Relaxed crystal structures

PbEuZr2O6 (Imm2), relaxed in r2SCAN:
{"group": "Imm2", "cell": {"a": 5.831, "b": 8.163, "c": 5.869}, "sites": [["Pb", "2a", 0, 0, 0], ["Eu", "2b", 0, 0.5, 0.036], ["Zr", "4d", 0, 0.251, 0.5215], ["O", "2a", 0, 0, 0.4481], ["O", "2b", 0, 0.5, 0.616], ["O", "8e", 0.248, 0.2991, 0.2708]]}

LaEuAl2O6 (Imm2), relaxed in r2SCAN:
{"group": "Imm2", "cell": {"a": 5.319, "b": 7.488, "c": 5.354}, "sites": [["La", "2a", 0, 0, 0], ["Eu", "2b", 0, 0.5, 0.005], ["Al", "4d", 0, 0.2499, 0.4999], ["O", "2a", 0, 0, 0.4517], ["O", "2b", 0, 0.5, 0.5597], ["O", "8e", 0.2457, 0.2783, 0.2453]]}

SrEuNb2O6 (Imm2), relaxed in r2SCAN:
{"group": "Imm2", "cell": {"a": 5.685, "b": 8.006, "c": 5.724}, "sites": [["Sr", "2a", 0, 0, 0], ["Eu", "2b", 0, 0.5, 0.0092], ["Nb", "4d", 0, 0.2499, 0.5031], ["O", "2a", 0, 0, 0.4508], ["O", "2b", 0, 0.5, 0.5584], ["O", "8e", 0.2491, 0.2785, 0.2521]]}

EuYAl2O6 (Pmc21), relaxed in r2SCAN:
{"group": "Pmc2_1", "cell": {"a": 7.44, "b": 5.224, "c": 5.297}, "sites": [["Y", "2a", 0, 0.742, 0.05], ["Eu", "2b", 0.5, 0.7567, 0.9696], ["Al", "4c", 0.2476, 0.2488, 0.0032], ["O", "2a", 0, 0.8277, 0.4824], ["O", "2b", 0.5, 0.6839, 0.5133], ["O", "4c", 0.208, 0.4596, 0.2924], ["O", "4c", 0.283, 0.0421, 0.7093]]}

EuYCo2O6 (Pmc21), relaxed in r2SCAN:
{"group": "Pmc2_1", "cell": {"a": 7.453, "b": 5.218, "c": 5.362}, "sites": [["Y", "2a", 0, 0.736, 0.065], ["Eu", "2b", 0.5, 0.758, 0.9554], ["Co", "4c", 0.247, 0.2482, 0.0031], ["O", "2a", 0, 0.8432, 0.4783], ["O", "2b", 0.5, 0.6741, 0.5173], ["O", "4c", 0.2007, 0.4506, 0.2992], ["O", "4c", 0.2872, 0.0524, 0.7025]]}

EuLuAl2O6 (Pmc21), relaxed in r2SCAN:
{"group": "Pmc2_1", "cell": {"a": 7.41, "b": 5.182, "c": 5.304}, "sites": [["Lu", "2a", 0, 0.7399, 0.058], ["Eu", "2b", 0.5, 0.7585, 0.9635], ["Al", "4c", 0.2452, 0.2475, 0.0017], ["O", "2a", 0, 0.84, 0.4735], ["O", "2b", 0.5, 0.6817, 0.5124], ["O", "4c", 0.2012, 0.4555, 0.2946], ["O", "4c", 0.2837, 0.0465, 0.7037]]}

EuScAl2O6 (Pmc21), relaxed in r2SCAN:
{"group": "Pmc2_1", "cell": {"a": 7.377, "b": 5.091, "c": 5.272}, "sites": [["Sc", "2a", 0, 0.7395, 0.066], ["Eu", "2b", 0.5, 0.762, 0.9562], ["Al", "4c", 0.2398, 0.2459, -0.0009], ["O", "2a", 0, 0.8611, 0.4571], ["O", "2b", 0.5, 0.6799, 0.5096], ["O", "4c", 0.1892, 0.449, 0.2992], ["O", "4c", 0.283, 0.0528, 0.696]]}

NaEuW2O6 (Imm2), relaxed in r2SCAN:
{"group": "Imm2", "cell": {"a": 5.541, "b": 7.856, "c": 5.548}, "sites": [["Na", "2a", 0, 0, 0], ["Eu", "2b", 0, 0.5, 0.0014], ["W", "4d", 0, 0.2499, 0.5008], ["O", "2a", 0, 0, 0.472], ["O", "2b", 0, 0.5, 0.5276], ["O", "8e", 0.2506, 0.2638, 0.2514]]}

KEuW2O6 (Fm-3m), relaxed in r2SCAN:
{"group": "Fm-3m", "cell": {"a": 7.898}, "sites": [["K", "4a", 0, 0, 0], ["Eu", "4b", 0.5, 0.5, 0.5], ["W", "8c", 0.25, 0.25, 0.25], ["O", "24d", 0, 0.25, 0.25]]}

NaEuTi2O6 (Pmc21), relaxed in r2SCAN:
{"group": "Pmc2_1", "cell": {"a": 7.722, "b": 5.367, "c": 5.421}, "sites": [["Na", "2a", 0, 0.7543, 0.02], ["Eu", "2b", 0.5, 0.7538, 0.9707], ["Ti", "4c", 0.2389, 0.2563, -0.0015], ["O", "2a", 0, 0.8095, 0.4975], ["O", "2b", 0.5, 0.6774, 0.5316], ["O", "4c", 0.2304, 0.4498, 0.3167], ["O", "4c", 0.2969, 0.0394, 0.7302]]}
